Relaxed surfaces of Pb2Ti3O8 (C2/m)

Miller indices refer to the conventional cell with roughly a = 12.4 Å, b = 6.1 Å, c = 5.2 Å, beta = 110.2°. A slab's termination, or an adsorbate's site, needn't be the most stable one. Unless it was free, the lattice is the bulk crystal's, which may come from another functional.

A (100) slab (16 O, 4 Pb and 6 Ti atoms), relaxed in r2SCAN+rVV10:
26
Lattice="5.1326 0 0 0 5.9994 0 0 0 25.2033" pbc="T T F"
Pb 3.028 0 7.47
O 4.988 0 8.608
O 2.18 1.581 8.742
O 4.756 3 8.747
O 2.18 4.418 8.742
Ti 0.507 1.458 9.723
Ti 3.104 3 9.747
Ti 0.507 4.541 9.723
O 1.392 3 10.72
O 1.073 0 10.843
O 4.023 1.651 10.803
O 4.023 4.348 10.803
Pb 3.072 0 12.111
Pb 0 3 13.093
O 4.182 1.348 14.4
O 1.999 3 14.361
O 4.182 4.651 14.4
O 1.681 0 14.483
Ti 5.101 0 15.456
Ti 2.566 1.541 15.481
Ti 2.566 4.458 15.481
O 3.449 0 16.456
O 0.893 1.418 16.461
O 0.893 4.581 16.461
O 3.217 3 16.595
Pb 0.045 3 17.733

A (100) slab with CO added as an adsorbate (1 C, 33 O, 8 Pb and 12 Ti atoms), relaxed in r2SCAN+rVV10 with the first 26 atoms held:
54
Lattice="5.1326 5.9994 0 -5.1326 5.9994 0 0 0 25.2033" pbc="T T F"
Pb -2.105 5.999 6.22
Pb 3.028 5.999 6.22
O -0.144 5.999 7.358
O 4.988 5.999 7.358
O -0.376 3 7.497
O -2.953 4.418 7.492
O 2.18 4.418 7.492
O -2.953 7.581 7.492
O 2.18 7.581 7.492
O -0.376 8.999 7.497
Ti 0.507 1.458 8.473
Ti -2.029 3 8.497
Ti 0.507 4.541 8.473
Ti 0.507 7.458 8.473
Ti -2.029 8.999 8.497
Ti 0.507 10.54 8.473
O 1.392 3 9.47
O 1.392 8.999 9.47
O -1.11 1.651 9.553
O -1.11 4.348 9.553
O -4.059 5.999 9.593
O 1.073 5.999 9.593
O -1.11 7.651 9.553
O -1.11 10.347 9.553
Pb -2.06 5.999 10.861
Pb 3.072 5.999 10.861
Pb 0 3.003 11.841
Pb -0.006 9.003 11.843
O -0.952 1.352 13.149
O 1.998 3.004 13.111
O -0.951 4.654 13.147
O -0.953 7.351 13.15
O 1.994 9.003 13.106
O -3.455 6.005 13.232
O 1.678 6.002 13.232
O -0.95 10.652 13.154
Ti -2.569 4.461 14.228
Ti 2.565 4.466 14.242
Ti -0.032 6.003 14.201
Ti 5.099 6.005 14.204
Ti 2.562 7.548 14.227
Ti -2.575 7.552 14.225
O 0.891 1.422 15.212
O 0.89 4.586 15.213
O -1.684 5.999 15.205
O 3.446 6.002 15.207
O 0.891 7.422 15.208
O 0.896 10.59 15.217
O -1.918 3.003 15.336
O -1.917 9.002 15.346
Pb 0.035 3.008 16.492
Pb 0.051 9.002 16.489
C -2.601 5.518 17.826
O -2.817 6.602 18.054

A (100) slab (32 O, 8 Pb and 12 Ti atoms), relaxed in HSE06+D4 with the first 26 atoms held:
52
Lattice="5.1326 5.9994 0 -5.1326 5.9994 0 0 0 25.2033" pbc="T T F"
Pb -2.105 5.999 6.22
Pb 3.028 5.999 6.22
O -0.144 5.999 7.358
O 4.988 5.999 7.358
O -0.376 3 7.497
O -2.953 4.418 7.492
O 2.18 4.418 7.492
O -2.953 7.581 7.492
O 2.18 7.581 7.492
O -0.376 8.999 7.497
Ti 0.507 1.458 8.473
Ti -2.029 3 8.497
Ti 0.507 4.541 8.473
Ti 0.507 7.458 8.473
Ti -2.029 8.999 8.497
Ti 0.507 10.54 8.473
O 1.392 3 9.47
O 1.392 8.999 9.47
O -1.11 1.651 9.553
O -1.11 4.348 9.553
O -4.059 5.999 9.593
O 1.073 5.999 9.593
O -1.11 7.651 9.553
O -1.11 10.347 9.553
Pb -2.06 5.999 10.861
Pb 3.072 5.999 10.861
Pb 0.074 3 11.972
Pb 0.074 8.999 11.972
O 2.071 3 13.228
O 2.071 8.999 13.228
O -0.875 1.352 13.27
O -0.875 4.648 13.27
O -0.875 7.351 13.27
O -0.875 10.647 13.27
O -3.381 5.999 13.351
O 1.751 5.999 13.351
Ti -2.493 4.462 14.334
Ti 2.64 4.462 14.334
Ti -5.09 5.999 14.308
Ti 0.043 5.999 14.308
Ti -2.493 7.537 14.334
Ti 2.64 7.537 14.334
O 0.973 1.412 15.306
O 0.973 4.587 15.306
O -1.609 5.999 15.294
O 3.523 5.999 15.294
O 0.973 7.411 15.306
O 0.973 10.587 15.306
O -1.848 3 15.433
O -1.848 8.999 15.433
Pb 0.122 3 16.564
Pb 0.122 8.999 16.564

A (100) slab with CO added as an adsorbate (1 C, 33 O, 8 Pb and 12 Ti atoms), relaxed in HSE06+D4 with the first 26 atoms held:
54
Lattice="5.1326 5.9994 0 -5.1326 5.9994 0 0 0 25.2033" pbc="T T F"
Pb -2.105 5.999 6.22
Pb 3.028 5.999 6.22
O -0.144 5.999 7.358
O 4.988 5.999 7.358
O -0.376 3 7.497
O -2.953 4.418 7.492
O 2.18 4.418 7.492
O -2.953 7.581 7.492
O 2.18 7.581 7.492
O -0.376 8.999 7.497
Ti 0.507 1.458 8.473
Ti -2.029 3 8.497
Ti 0.507 4.541 8.473
Ti 0.507 7.458 8.473
Ti -2.029 8.999 8.497
Ti 0.507 10.54 8.473
O 1.392 3 9.47
O 1.392 8.999 9.47
O -1.11 1.651 9.553
O -1.11 4.348 9.553
O -4.059 5.999 9.593
O 1.073 5.999 9.593
O -1.11 7.651 9.553
O -1.11 10.347 9.553
Pb -2.06 5.999 10.861
Pb 3.072 5.999 10.861
Pb 0.074 3.001 11.971
Pb 0.07 9.001 11.972
O 2.068 3.001 13.23
O 2.067 9.001 13.227
O -0.877 1.351 13.269
O -0.877 4.65 13.269
O -0.878 7.352 13.27
O -0.876 10.647 13.275
O -3.383 6 13.352
O 1.75 6 13.353
Ti -2.493 4.462 14.336
Ti 2.64 4.466 14.346
Ti -5.089 6.001 14.306
Ti 0.043 6.001 14.303
Ti -2.498 7.545 14.331
Ti 2.638 7.541 14.333
O 0.973 1.413 15.307
O 0.972 4.59 15.309
O -1.609 5.998 15.295
O 3.522 5.999 15.296
O 0.972 7.413 15.306
O 0.976 10.592 15.313
O -1.847 2.999 15.428
O -1.848 9 15.435
Pb 0.116 3.003 16.572
Pb 0.125 8.998 16.569
C -2.526 5.539 18.025
O -2.709 6.624 18.25
